Relaxed structures from a DFT study of these cases:
- a 2-atom Au cluster on Al(111)
- a single Au adatom on Al(111)
- a 3-atom Au cluster on Al(111)
- a 4-atom Au cluster on Al(111)
- a 5-atom Au cluster on Al(111)
- a 6-atom Au cluster on Al(111)

They can include metastable forms and reference structures, such as a clean host or a free molecule. Learned potentials proposed many of the starting structures, and made any amorphous part.

A slab (Al64Au3), relaxed in r2SCAN+rVV10 with the first 32 atoms held:
67
Lattice="11.284 0 0 5.642 9.7722 0 0 0 25.4" pbc="T T F"
Al 1.41 0.814 2
Al 4.232 0.814 2
Al 7.052 0.814 2
Al 9.874 0.814 2
Al 2.821 3.257 2
Al 5.642 3.257 2
Al 8.463 3.257 2
Al 11.284 3.257 2
Al 4.232 5.7 2
Al 7.052 5.7 2
Al 9.874 5.7 2
Al 12.694 5.7 2
Al 5.642 8.143 2
Al 8.463 8.143 2
Al 11.284 8.143 2
Al 14.105 8.143 2
Al 2.821 1.629 4.303
Al 5.642 1.629 4.303
Al 8.463 1.629 4.303
Al 11.284 1.629 4.303
Al 4.232 4.072 4.303
Al 7.052 4.072 4.303
Al 9.874 4.072 4.303
Al 12.694 4.072 4.303
Al 5.642 6.515 4.303
Al 8.463 6.515 4.303
Al 11.284 6.515 4.303
Al 14.105 6.515 4.303
Al 7.052 8.958 4.303
Al 9.874 8.958 4.303
Al 12.694 8.958 4.303
Al 15.516 8.958 4.303
Al 5.64 0.002 6.586
Al 8.454 0.006 6.632
Al 1.419 2.441 6.569
Al 4.232 2.44 6.577
Al 7.047 2.426 6.608
Al 5.638 4.889 6.572
Al 8.476 4.901 6.608
Al 11.275 4.892 6.632
Al 14.104 4.887 6.572
Al 7.056 7.332 6.576
Al 9.871 7.332 6.585
Al 12.694 7.33 6.573
Al 15.515 7.33 6.571
Al 5.649 9.768 6.569
Al 8.47 9.769 6.582
Al 9.867 2.448 6.653
Al 9.948 0.738 8.91
Al 1.439 0.799 8.888
Al 4.214 0.813 8.897
Al 11.389 3.234 8.911
Al 2.841 3.259 8.886
Al 5.595 3.268 8.882
Al 8.347 3.327 8.882
Al 4.232 5.702 8.883
Al 7.021 5.739 8.882
Al 12.72 5.709 8.892
Al 5.651 8.127 8.883
Al 11.29 8.142 8.897
Al 14.112 8.119 8.891
Al 8.456 8.162 8.896
Al 6.96 0.746 8.974
Al 9.887 5.818 8.973
Au 8.465 1.576 10.752
Au 9.922 4.101 10.751
Au 9.527 2.646 12.927

A slab (Al64Au3), relaxed in RPBE with the first 32 atoms held:
67
Lattice="11.4993 0 0 5.7497 9.9587 0 0 0 25.8846" pbc="T T F"
Al 1.437 0.83 2.038
Al 4.313 0.83 2.038
Al 7.187 0.83 2.038
Al 10.062 0.83 2.038
Al 2.875 3.319 2.038
Al 5.75 3.319 2.038
Al 8.624 3.319 2.038
Al 11.499 3.319 2.038
Al 4.313 5.809 2.038
Al 7.187 5.809 2.038
Al 10.062 5.809 2.038
Al 12.936 5.809 2.038
Al 5.75 8.298 2.038
Al 8.625 8.298 2.038
Al 11.499 8.298 2.038
Al 14.374 8.298 2.038
Al 2.875 1.66 4.385
Al 5.75 1.66 4.385
Al 8.625 1.66 4.385
Al 11.499 1.66 4.385
Al 4.313 4.15 4.385
Al 7.187 4.15 4.385
Al 10.062 4.15 4.385
Al 12.936 4.15 4.385
Al 5.75 6.639 4.385
Al 8.625 6.639 4.385
Al 11.499 6.639 4.385
Al 14.374 6.639 4.385
Al 7.187 9.129 4.385
Al 10.062 9.129 4.385
Al 12.936 9.129 4.385
Al 15.812 9.129 4.385
Al 2.875 0 6.66
Al 5.749 0 6.66
Al 8.645 0.012 6.715
Al 11.479 0.013 6.716
Al 4.312 2.49 6.66
Al 7.192 2.493 6.663
Al 10.062 2.492 6.682
Al 12.932 2.493 6.663
Al 5.771 4.992 6.716
Al 8.627 4.978 6.682
Al 11.497 4.978 6.682
Al 14.353 4.991 6.715
Al 7.187 7.445 6.716
Al 12.936 7.445 6.715
Al 10.062 7.463 6.663
Al 4.312 7.469 6.793
Al 4.311 0.83 8.989
Al 1.464 0.86 8.996
Al 7.158 0.86 8.996
Al 2.861 3.28 8.996
Al 5.761 3.28 8.996
Al 8.621 3.318 9.014
Al 11.502 3.317 9.013
Al 4.311 5.653 9.04
Al 10.061 5.813 9.013
Al 8.664 8.308 8.996
Al 11.458 8.308 8.996
Al 5.885 8.377 9.04
Al 14.238 8.376 9.04
Al 10.062 0.983 9.142
Al 7.32 5.733 9.142
Al 12.803 5.733 9.142
Au 5.794 6.612 10.958
Au 14.327 6.612 10.958
Au 15.81 9.181 10.958

A slab (Al64Au3), relaxed in PBEsol with the first 32 atoms held:
67
Lattice="11.3542 0 0 5.6771 9.833 0 0 0 25.558" pbc="T T F"
Al 1.419 0.819 2.012
Al 4.258 0.819 2.012
Al 7.096 0.819 2.012
Al 9.935 0.819 2.012
Al 2.838 3.277 2.012
Al 5.677 3.277 2.012
Al 8.516 3.277 2.012
Al 11.354 3.277 2.012
Al 4.258 5.735 2.012
Al 7.096 5.735 2.012
Al 9.935 5.735 2.012
Al 12.773 5.735 2.012
Al 5.677 8.194 2.012
Al 8.516 8.194 2.012
Al 11.354 8.194 2.012
Al 14.193 8.194 2.012
Al 2.838 1.639 4.33
Al 5.677 1.639 4.33
Al 8.516 1.639 4.33
Al 11.354 1.639 4.33
Al 4.258 4.097 4.33
Al 7.096 4.097 4.33
Al 9.935 4.097 4.33
Al 12.773 4.097 4.33
Al 5.677 6.556 4.33
Al 8.516 6.556 4.33
Al 11.354 6.556 4.33
Al 14.193 6.556 4.33
Al 7.096 9.014 4.33
Al 9.935 9.014 4.33
Al 12.773 9.014 4.33
Al 15.613 9.014 4.33
Al 2.84 0.001 6.589
Al 5.675 0.001 6.589
Al 8.533 0.02 6.63
Al 11.337 0.021 6.63
Al 4.258 2.456 6.589
Al 7.101 2.461 6.593
Al 9.935 2.465 6.612
Al 12.769 2.461 6.593
Al 5.703 4.921 6.63
Al 8.521 4.914 6.612
Al 11.349 4.914 6.612
Al 14.166 4.921 6.63
Al 12.764 7.35 6.63
Al 7.105 7.35 6.63
Al 9.935 7.37 6.593
Al 4.258 7.375 6.689
Al 4.258 0.819 8.896
Al 1.446 0.851 8.908
Al 7.069 0.851 8.908
Al 2.825 3.239 8.908
Al 5.69 3.239 8.908
Al 8.513 3.276 8.919
Al 11.357 3.276 8.92
Al 4.257 5.572 8.896
Al 9.935 5.739 8.92
Al 8.557 8.202 8.908
Al 11.313 8.202 8.908
Al 5.819 8.277 8.897
Al 14.051 8.276 8.896
Al 9.935 0.968 9.036
Al 7.224 5.662 9.035
Al 12.645 5.662 9.036
Au 5.679 6.554 10.764
Au 14.19 6.554 10.764
Au 15.611 9.016 10.764

A slab (Al64Au3), relaxed in RPBE with the first 32 atoms held:
67
Lattice="11.4993 0 0 5.7497 9.9587 0 0 0 25.8846" pbc="T T F"
Al 1.437 0.83 2.038
Al 4.313 0.83 2.038
Al 7.187 0.83 2.038
Al 10.062 0.83 2.038
Al 2.875 3.319 2.038
Al 5.75 3.319 2.038
Al 8.624 3.319 2.038
Al 11.499 3.319 2.038
Al 4.313 5.809 2.038
Al 7.187 5.809 2.038
Al 10.062 5.809 2.038
Al 12.936 5.809 2.038
Al 5.75 8.298 2.038
Al 8.625 8.298 2.038
Al 11.499 8.298 2.038
Al 14.374 8.298 2.038
Al 2.875 1.66 4.385
Al 5.75 1.66 4.385
Al 8.625 1.66 4.385
Al 11.499 1.66 4.385
Al 4.313 4.15 4.385
Al 7.187 4.15 4.385
Al 10.062 4.15 4.385
Al 12.936 4.15 4.385
Al 5.75 6.639 4.385
Al 8.625 6.639 4.385
Al 11.499 6.639 4.385
Al 14.374 6.639 4.385
Al 7.187 9.129 4.385
Al 10.062 9.129 4.385
Al 12.936 9.129 4.385
Al 15.812 9.129 4.385
Al 1.449 2.475 6.656
Al 4.316 2.495 6.671
Al 7.181 2.501 6.668
Al 10.056 2.505 6.714
Al 5.747 4.998 6.679
Al 11.477 4.991 6.732
Al 14.375 4.988 6.675
Al 4.322 7.484 6.705
Al 7.175 7.482 6.706
Al 10.061 7.456 6.697
Al 12.922 7.467 6.678
Al 8.62 9.952 6.685
Al 11.488 9.954 6.676
Al 14.363 9.957 6.67
Al 8.642 4.986 6.756
Al 5.754 9.947 6.757
Al 4.33 0.824 9.021
Al 7.135 0.817 9.004
Al 9.95 0.866 9.011
Al 2.925 3.332 9.003
Al 5.716 3.332 9.01
Al 11.636 3.285 8.995
Al 4.299 5.815 9.032
Al 7.158 5.825 9.042
Al 12.947 5.813 9.022
Al 8.647 8.281 9.035
Al 11.498 8.297 9.04
Al 14.34 8.294 9.015
Al 1.541 0.823 9.069
Al 8.491 3.315 9.069
Al 10.045 5.871 9.199
Al 5.745 8.245 9.178
Au 11.431 0.122 10.949
Au 10.131 3.98 10.922
Au 10.869 2.102 12.709

A slab (Al64Au3), relaxed in PBEsol with the first 32 atoms held:
67
Lattice="11.3542 0 0 5.6771 9.833 0 0 0 25.558" pbc="T T F"
Al 1.419 0.819 2.012
Al 4.258 0.819 2.012
Al 7.096 0.819 2.012
Al 9.935 0.819 2.012
Al 2.838 3.277 2.012
Al 5.677 3.277 2.012
Al 8.516 3.277 2.012
Al 11.354 3.277 2.012
Al 4.258 5.735 2.012
Al 7.096 5.735 2.012
Al 9.935 5.735 2.012
Al 12.773 5.735 2.012
Al 5.677 8.194 2.012
Al 8.516 8.194 2.012
Al 11.354 8.194 2.012
Al 14.193 8.194 2.012
Al 2.838 1.639 4.33
Al 5.677 1.639 4.33
Al 8.516 1.639 4.33
Al 11.354 1.639 4.33
Al 4.258 4.097 4.33
Al 7.096 4.097 4.33
Al 9.935 4.097 4.33
Al 12.773 4.097 4.33
Al 5.677 6.556 4.33
Al 8.516 6.556 4.33
Al 11.354 6.556 4.33
Al 14.193 6.556 4.33
Al 7.096 9.014 4.33
Al 9.935 9.014 4.33
Al 12.773 9.014 4.33
Al 15.613 9.014 4.33
Al 1.432 2.445 6.581
Al 4.26 2.463 6.596
Al 7.087 2.467 6.592
Al 9.93 2.476 6.636
Al 5.672 4.934 6.603
Al 14.191 4.925 6.601
Al 7.086 7.387 6.628
Al 9.935 7.368 6.62
Al 12.762 7.373 6.607
Al 15.616 7.389 6.629
Al 8.514 9.825 6.609
Al 11.344 9.829 6.601
Al 14.181 9.828 6.599
Al 8.529 4.926 6.671
Al 11.336 4.929 6.654
Al 5.68 9.824 6.665
Al 4.282 0.813 8.92
Al 7.039 0.806 8.909
Al 9.802 0.87 8.905
Al 11.503 3.236 8.896
Al 2.89 3.289 8.905
Al 5.637 3.287 8.908
Al 4.236 5.729 8.928
Al 7.071 5.738 8.942
Al 12.777 5.738 8.934
Al 8.536 8.182 8.939
Al 11.357 8.198 8.938
Al 14.159 8.188 8.931
Al 1.541 0.815 8.952
Al 8.366 3.275 8.958
Al 5.671 8.099 9.034
Al 9.918 5.821 9.07
Au 11.291 0.08 10.729
Au 9.994 3.957 10.726
Au 10.792 2.074 12.357

A slab (Al64Au4), relaxed in r2SCAN+rVV10 with the first 32 atoms held:
68
Lattice="11.284 0 0 5.642 9.7722 0 0 0 25.4" pbc="T T F"
Al 1.41 0.814 2
Al 4.232 0.814 2
Al 7.052 0.814 2
Al 9.874 0.814 2
Al 2.821 3.257 2
Al 5.642 3.257 2
Al 8.463 3.257 2
Al 11.284 3.257 2
Al 4.232 5.7 2
Al 7.052 5.7 2
Al 9.874 5.7 2
Al 12.694 5.7 2
Al 5.642 8.143 2
Al 8.463 8.143 2
Al 11.284 8.143 2
Al 14.105 8.143 2
Al 2.821 1.629 4.303
Al 5.642 1.629 4.303
Al 8.463 1.629 4.303
Al 11.284 1.629 4.303
Al 4.232 4.072 4.303
Al 7.052 4.072 4.303
Al 9.874 4.072 4.303
Al 12.694 4.072 4.303
Al 5.642 6.515 4.303
Al 8.463 6.515 4.303
Al 11.284 6.515 4.303
Al 14.105 6.515 4.303
Al 7.052 8.958 4.303
Al 9.874 8.958 4.303
Al 12.694 8.958 4.303
Al 15.516 8.958 4.303
Al 11.285 0.031 6.63
Al 4.24 2.442 6.556
Al 7.045 2.442 6.555
Al 9.889 2.452 6.602
Al 12.681 2.452 6.603
Al 2.82 4.885 6.569
Al 5.643 4.896 6.616
Al 8.466 4.885 6.568
Al 11.285 4.885 6.581
Al 7.078 7.317 6.626
Al 9.879 7.324 6.578
Al 12.691 7.324 6.579
Al 15.492 7.317 6.626
Al 8.469 9.754 6.604
Al 11.284 9.77 6.561
Al 14.1 9.754 6.603
Al 5.644 8.137 8.787
Al 4.277 0.823 8.873
Al 7.013 0.822 8.87
Al 1.547 0.882 8.892
Al 9.741 0.882 8.892
Al 5.646 3.244 8.874
Al 2.846 3.263 8.865
Al 8.442 3.263 8.86
Al 4.155 5.626 8.937
Al 7.133 5.628 8.935
Al 9.887 5.7 8.878
Al 12.682 5.702 8.883
Al 11.286 8.15 8.875
Al 11.285 3.376 8.982
Al 8.588 8.099 8.972
Al 13.983 8.099 8.973
Au 11.286 1.639 10.769
Au 5.644 6.469 10.759
Au 7.111 8.944 10.798
Au 15.46 8.944 10.798

A slab (Al64Au4), relaxed in r2SCAN+rVV10 with the first 32 atoms held:
68
Lattice="11.284 0 0 5.642 9.7722 0 0 0 25.4" pbc="T T F"
Al 1.41 0.814 2
Al 4.232 0.814 2
Al 7.052 0.814 2
Al 9.874 0.814 2
Al 2.821 3.257 2
Al 5.642 3.257 2
Al 8.463 3.257 2
Al 11.284 3.257 2
Al 4.232 5.7 2
Al 7.052 5.7 2
Al 9.874 5.7 2
Al 12.694 5.7 2
Al 5.642 8.143 2
Al 8.463 8.143 2
Al 11.284 8.143 2
Al 14.105 8.143 2
Al 2.821 1.629 4.303
Al 5.642 1.629 4.303
Al 8.463 1.629 4.303
Al 11.284 1.629 4.303
Al 4.232 4.072 4.303
Al 7.052 4.072 4.303
Al 9.874 4.072 4.303
Al 12.694 4.072 4.303
Al 5.642 6.515 4.303
Al 8.463 6.515 4.303
Al 11.284 6.515 4.303
Al 14.105 6.515 4.303
Al 7.052 8.958 4.303
Al 9.874 8.958 4.303
Al 12.694 8.958 4.303
Al 15.516 8.958 4.303
Al 2.823 0.006 6.563
Al 5.642 0.001 6.558
Al 8.478 0.002 6.61
Al 11.27 0.012 6.602
Al 4.209 2.447 6.596
Al 7.067 2.447 6.592
Al 9.875 2.442 6.587
Al 12.687 2.442 6.584
Al 2.81 4.86 6.599
Al 8.467 4.864 6.606
Al 11.278 4.879 6.569
Al 7.057 7.337 6.568
Al 9.879 7.326 6.559
Al 12.685 7.324 6.553
Al 15.526 7.357 6.611
Al 5.647 4.882 6.652
Al 1.433 0.823 8.875
Al 4.23 0.785 8.869
Al 7.056 0.785 8.88
Al 5.64 3.123 8.864
Al 11.288 3.276 8.894
Al 9.918 5.717 8.878
Al 12.659 5.693 8.868
Al 4.138 5.759 8.857
Al 7.185 5.792 8.88
Al 11.272 8.148 8.86
Al 13.989 8.124 8.884
Al 5.779 8.21 8.886
Al 8.532 8.178 8.861
Al 9.886 0.892 8.951
Al 2.71 3.196 8.972
Al 8.558 3.223 8.966
Au 15.476 8.907 10.734
Au 4.2 4.054 10.758
Au 7.062 4.1 10.752
Au 5.625 6.529 10.846

A slab (Al64Au4), relaxed in r2SCAN+rVV10 with the first 32 atoms held:
68
Lattice="11.284 0 0 5.642 9.7722 0 0 0 25.4" pbc="T T F"
Al 1.41 0.814 2
Al 4.232 0.814 2
Al 7.052 0.814 2
Al 9.874 0.814 2
Al 2.821 3.257 2
Al 5.642 3.257 2
Al 8.463 3.257 2
Al 11.284 3.257 2
Al 4.232 5.7 2
Al 7.052 5.7 2
Al 9.874 5.7 2
Al 12.694 5.7 2
Al 5.642 8.143 2
Al 8.463 8.143 2
Al 11.284 8.143 2
Al 14.105 8.143 2
Al 2.821 1.629 4.303
Al 5.642 1.629 4.303
Al 8.463 1.629 4.303
Al 11.284 1.629 4.303
Al 4.232 4.072 4.303
Al 7.052 4.072 4.303
Al 9.874 4.072 4.303
Al 12.694 4.072 4.303
Al 5.642 6.515 4.303
Al 8.463 6.515 4.303
Al 11.284 6.515 4.303
Al 14.105 6.515 4.303
Al 7.052 8.958 4.303
Al 9.874 8.958 4.303
Al 12.694 8.958 4.303
Al 15.516 8.958 4.303
Al 0.027 0.004 6.578
Al 2.827 0.011 6.578
Al 5.638 0.011 6.577
Al 8.438 0.004 6.579
Al 7.063 2.446 6.634
Al 12.684 2.445 6.638
Al 4.23 2.461 6.572
Al 2.828 4.9 6.59
Al 5.634 4.9 6.588
Al 8.469 4.881 6.58
Al 11.28 4.882 6.581
Al 4.231 7.325 6.61
Al 7.059 7.329 6.567
Al 9.875 7.334 6.579
Al 12.69 7.331 6.569
Al 9.874 2.464 6.653
Al 9.878 0.742 8.782
Al 1.546 0.797 8.944
Al 4.236 0.83 8.892
Al 6.924 0.799 8.941
Al 2.849 3.286 8.896
Al 5.625 3.285 8.89
Al 7.078 5.701 8.881
Al 9.875 5.71 8.896
Al 12.677 5.704 8.884
Al 8.502 8.13 8.883
Al 11.257 8.131 8.883
Al 5.748 8.152 8.868
Al 14.01 8.152 8.87
Al 8.436 3.33 8.981
Al 11.321 3.333 8.984
Al 4.238 5.673 8.988
Au 8.447 1.552 10.758
Au 11.308 1.554 10.758
Au 15.521 7.467 10.751
Au 15.518 9.616 12.312

A slab (Al64Au4), relaxed in r2SCAN+rVV10 with the first 32 atoms held:
68
Lattice="11.284 0 0 5.642 9.7722 0 0 0 25.4" pbc="T T F"
Al 1.41 0.814 2
Al 4.232 0.814 2
Al 7.052 0.814 2
Al 9.874 0.814 2
Al 2.821 3.257 2
Al 5.642 3.257 2
Al 8.463 3.257 2
Al 11.284 3.257 2
Al 4.232 5.7 2
Al 7.052 5.7 2
Al 9.874 5.7 2
Al 12.694 5.7 2
Al 5.642 8.143 2
Al 8.463 8.143 2
Al 11.284 8.143 2
Al 14.105 8.143 2
Al 2.821 1.629 4.303
Al 5.642 1.629 4.303
Al 8.463 1.629 4.303
Al 11.284 1.629 4.303
Al 4.232 4.072 4.303
Al 7.052 4.072 4.303
Al 9.874 4.072 4.303
Al 12.694 4.072 4.303
Al 5.642 6.515 4.303
Al 8.463 6.515 4.303
Al 11.284 6.515 4.303
Al 14.105 6.515 4.303
Al 7.052 8.958 4.303
Al 9.874 8.958 4.303
Al 12.694 8.958 4.303
Al 15.516 8.958 4.303
Al 0.015 0.001 6.572
Al 2.829 0.001 6.587
Al 5.655 0.016 6.6
Al 8.457 0.013 6.584
Al 4.239 2.443 6.583
Al 7.036 2.425 6.607
Al 1.42 2.451 6.587
Al 9.909 2.452 6.604
Al 2.822 4.887 6.573
Al 5.638 4.873 6.556
Al 8.488 4.906 6.623
Al 11.288 4.877 6.627
Al 4.24 7.335 6.569
Al 7.075 7.348 6.616
Al 9.862 7.339 6.62
Al 12.701 7.339 6.573
Al 8.47 3.207 8.802
Al 6.957 5.694 8.844
Al 1.419 0.809 8.889
Al 4.216 0.817 8.888
Al 9.911 0.793 8.87
Al 2.834 3.267 8.894
Al 5.563 3.272 8.922
Al 4.212 5.716 8.869
Al 12.75 5.722 8.879
Al 9.994 5.78 8.941
Al 5.645 8.149 8.889
Al 14.125 8.149 8.88
Al 11.323 8.177 8.895
Al 7.055 0.76 9.009
Al 11.408 3.21 9.004
Al 8.469 8.238 9.006
Au 7.056 2.526 10.801
Au 9.871 3.997 10.771
Au 8.328 6.494 10.779
Au 7.836 4.47 12.497

A slab (Al64Au4), relaxed in RPBE with the first 32 atoms held:
68
Lattice="11.4993 0 0 5.7497 9.9587 0 0 0 25.8846" pbc="T T F"
Al 1.437 0.83 2.038
Al 4.313 0.83 2.038
Al 7.187 0.83 2.038
Al 10.062 0.83 2.038
Al 2.875 3.319 2.038
Al 5.75 3.319 2.038
Al 8.624 3.319 2.038
Al 11.499 3.319 2.038
Al 4.313 5.809 2.038
Al 7.187 5.809 2.038
Al 10.062 5.809 2.038
Al 12.936 5.809 2.038
Al 5.75 8.298 2.038
Al 8.625 8.298 2.038
Al 11.499 8.298 2.038
Al 14.374 8.298 2.038
Al 2.875 1.66 4.385
Al 5.75 1.66 4.385
Al 8.625 1.66 4.385
Al 11.499 1.66 4.385
Al 4.313 4.15 4.385
Al 7.187 4.15 4.385
Al 10.062 4.15 4.385
Al 12.936 4.15 4.385
Al 5.75 6.639 4.385
Al 8.625 6.639 4.385
Al 11.499 6.639 4.385
Al 14.374 6.639 4.385
Al 7.187 9.129 4.385
Al 10.062 9.129 4.385
Al 12.936 9.129 4.385
Al 15.812 9.129 4.385
Al 5.75 -0.001 6.652
Al 4.319 2.49 6.653
Al 7.18 2.49 6.653
Al 10.082 2.491 6.715
Al 12.916 2.491 6.715
Al 2.876 4.979 6.665
Al 5.749 4.997 6.731
Al 8.623 4.979 6.665
Al 11.499 4.972 6.677
Al 10.06 7.464 6.67
Al 12.938 7.464 6.669
Al 8.619 9.938 6.718
Al 14.379 9.938 6.718
Al 11.499 0.026 6.766
Al 7.206 7.459 6.752
Al 15.792 7.459 6.751
Al 4.354 0.838 8.987
Al 7.143 0.838 8.988
Al 2.894 3.324 8.984
Al 5.748 3.305 9
Al 8.603 3.324 8.985
Al 10.078 5.807 9.003
Al 12.92 5.806 9.002
Al 5.749 8.282 8.975
Al 11.499 8.305 8.978
Al 1.578 0.905 9.07
Al 9.92 0.905 9.07
Al 11.499 3.454 9.147
Al 4.221 5.731 9.088
Al 7.277 5.731 9.088
Al 8.761 8.24 9.126
Al 14.236 8.24 9.125
Au 11.499 1.703 10.978
Au 5.748 6.53 10.962
Au 7.274 9.107 10.992
Au 15.722 9.107 10.992

A slab (Al64Au4), relaxed in PBEsol with the first 32 atoms held:
68
Lattice="11.3542 0 0 5.6771 9.833 0 0 0 25.558" pbc="T T F"
Al 1.419 0.819 2.012
Al 4.258 0.819 2.012
Al 7.096 0.819 2.012
Al 9.935 0.819 2.012
Al 2.838 3.277 2.012
Al 5.677 3.277 2.012
Al 8.516 3.277 2.012
Al 11.354 3.277 2.012
Al 4.258 5.735 2.012
Al 7.096 5.735 2.012
Al 9.935 5.735 2.012
Al 12.773 5.735 2.012
Al 5.677 8.194 2.012
Al 8.516 8.194 2.012
Al 11.354 8.194 2.012
Al 14.193 8.194 2.012
Al 2.838 1.639 4.33
Al 5.677 1.639 4.33
Al 8.516 1.639 4.33
Al 11.354 1.639 4.33
Al 4.258 4.097 4.33
Al 7.096 4.097 4.33
Al 9.935 4.097 4.33
Al 12.773 4.097 4.33
Al 5.677 6.556 4.33
Al 8.516 6.556 4.33
Al 11.354 6.556 4.33
Al 14.193 6.556 4.33
Al 7.096 9.014 4.33
Al 9.935 9.014 4.33
Al 12.773 9.014 4.33
Al 15.613 9.014 4.33
Al 5.677 0 6.585
Al 4.266 2.459 6.585
Al 7.088 2.459 6.585
Al 9.95 2.468 6.634
Al 12.758 2.468 6.634
Al 2.838 4.914 6.596
Al 8.516 4.914 6.596
Al 11.354 4.911 6.61
Al 9.939 7.369 6.602
Al 12.77 7.369 6.602
Al 8.522 9.813 6.634
Al 14.186 9.813 6.633
Al 11.354 0.034 6.656
Al 5.677 4.929 6.653
Al 7.125 7.359 6.655
Al 15.584 7.359 6.655
Al 5.677 8.19 8.803
Al 4.302 0.827 8.905
Al 7.052 0.827 8.905
Al 1.568 0.893 8.929
Al 9.786 0.893 8.928
Al 2.859 3.283 8.901
Al 5.677 3.269 8.916
Al 8.495 3.283 8.901
Al 9.952 5.733 8.912
Al 12.756 5.733 8.912
Al 11.354 8.199 8.895
Al 11.354 3.402 9.044
Al 4.17 5.66 8.985
Al 7.184 5.66 8.985
Al 8.649 8.14 9.022
Al 14.059 8.14 9.022
Au 11.354 1.62 10.787
Au 5.677 6.535 10.774
Au 7.132 8.997 10.808
Au 15.576 8.997 10.808

A slab (Al64Au4), relaxed in RPBE with the first 32 atoms held:
68
Lattice="11.4993 0 0 5.7497 9.9587 0 0 0 25.8846" pbc="T T F"
Al 1.437 0.83 2.038
Al 4.313 0.83 2.038
Al 7.187 0.83 2.038
Al 10.062 0.83 2.038
Al 2.875 3.319 2.038
Al 5.75 3.319 2.038
Al 8.624 3.319 2.038
Al 11.499 3.319 2.038
Al 4.313 5.809 2.038
Al 7.187 5.809 2.038
Al 10.062 5.809 2.038
Al 12.936 5.809 2.038
Al 5.75 8.298 2.038
Al 8.625 8.298 2.038
Al 11.499 8.298 2.038
Al 14.374 8.298 2.038
Al 2.875 1.66 4.385
Al 5.75 1.66 4.385
Al 8.625 1.66 4.385
Al 11.499 1.66 4.385
Al 4.313 4.15 4.385
Al 7.187 4.15 4.385
Al 10.062 4.15 4.385
Al 12.936 4.15 4.385
Al 5.75 6.639 4.385
Al 8.625 6.639 4.385
Al 11.499 6.639 4.385
Al 14.374 6.639 4.385
Al 7.187 9.129 4.385
Al 10.062 9.129 4.385
Al 12.936 9.129 4.385
Al 15.812 9.129 4.385
Al 0.022 0.002 6.699
Al 2.873 0.014 6.671
Al 5.751 0.014 6.671
Al 8.603 0.002 6.698
Al 4.312 2.512 6.665
Al 2.887 4.993 6.692
Al 5.738 4.994 6.692
Al 8.631 4.964 6.678
Al 11.492 4.964 6.678
Al 7.185 7.472 6.668
Al 10.062 7.468 6.668
Al 12.938 7.472 6.667
Al 7.206 2.489 6.757
Al 10.062 2.505 6.792
Al 12.918 2.489 6.757
Al 4.312 7.457 6.752
Al 10.061 0.735 8.964
Al 4.31 0.853 8.999
Al 2.891 3.348 9.022
Al 5.728 3.348 9.023
Al 7.204 5.811 9.003
Al 10.061 5.819 9.022
Al 12.917 5.81 9.002
Al 5.852 8.299 9.042
Al 8.658 8.283 9.002
Al 11.46 8.283 9.002
Al 14.267 8.3 9.041
Al 1.58 0.812 9.106
Al 7.04 0.812 9.104
Al 8.591 3.398 9.157
Al 11.53 3.398 9.157
Al 4.31 5.778 9.171
Au 8.582 1.587 10.963
Au 11.537 1.587 10.964
Au 15.807 7.596 10.978
Au 15.81 9.811 12.577

A slab (Al64Au4), relaxed in PBEsol with the first 32 atoms held:
68
Lattice="11.3542 0 0 5.6771 9.833 0 0 0 25.558" pbc="T T F"
Al 1.419 0.819 2.012
Al 4.258 0.819 2.012
Al 7.096 0.819 2.012
Al 9.935 0.819 2.012
Al 2.838 3.277 2.012
Al 5.677 3.277 2.012
Al 8.516 3.277 2.012
Al 11.354 3.277 2.012
Al 4.258 5.735 2.012
Al 7.096 5.735 2.012
Al 9.935 5.735 2.012
Al 12.773 5.735 2.012
Al 5.677 8.194 2.012
Al 8.516 8.194 2.012
Al 11.354 8.194 2.012
Al 14.193 8.194 2.012
Al 2.838 1.639 4.33
Al 5.677 1.639 4.33
Al 8.516 1.639 4.33
Al 11.354 1.639 4.33
Al 4.258 4.097 4.33
Al 7.096 4.097 4.33
Al 9.935 4.097 4.33
Al 12.773 4.097 4.33
Al 5.677 6.556 4.33
Al 8.516 6.556 4.33
Al 11.354 6.556 4.33
Al 14.193 6.556 4.33
Al 7.096 9.014 4.33
Al 9.935 9.014 4.33
Al 12.773 9.014 4.33
Al 15.613 9.014 4.33
Al 0.028 0.001 6.61
Al 2.84 0.013 6.6
Al 5.675 0.013 6.6
Al 8.488 0.001 6.61
Al 4.258 2.48 6.596
Al 2.847 4.929 6.618
Al 5.668 4.929 6.619
Al 8.52 4.908 6.605
Al 11.35 4.908 6.606
Al 7.099 7.374 6.593
Al 9.935 7.377 6.597
Al 12.771 7.374 6.593
Al 7.109 2.46 6.674
Al 9.935 2.48 6.693
Al 12.76 2.46 6.674
Al 4.258 7.366 6.655
Al 9.935 0.729 8.819
Al 4.257 0.838 8.911
Al 2.853 3.298 8.934
Al 5.661 3.298 8.934
Al 7.113 5.74 8.917
Al 12.756 5.74 8.917
Al 9.935 5.75 8.924
Al 5.79 8.202 8.922
Al 8.553 8.179 8.908
Al 11.316 8.18 8.908
Al 14.079 8.203 8.922
Al 1.562 0.801 8.996
Al 6.953 0.802 8.995
Al 8.485 3.363 9.037
Al 11.384 3.363 9.037
Al 4.257 5.687 9.037
Au 8.51 1.563 10.778
Au 11.358 1.563 10.779
Au 15.612 7.492 10.773
Au 15.611 9.661 12.275
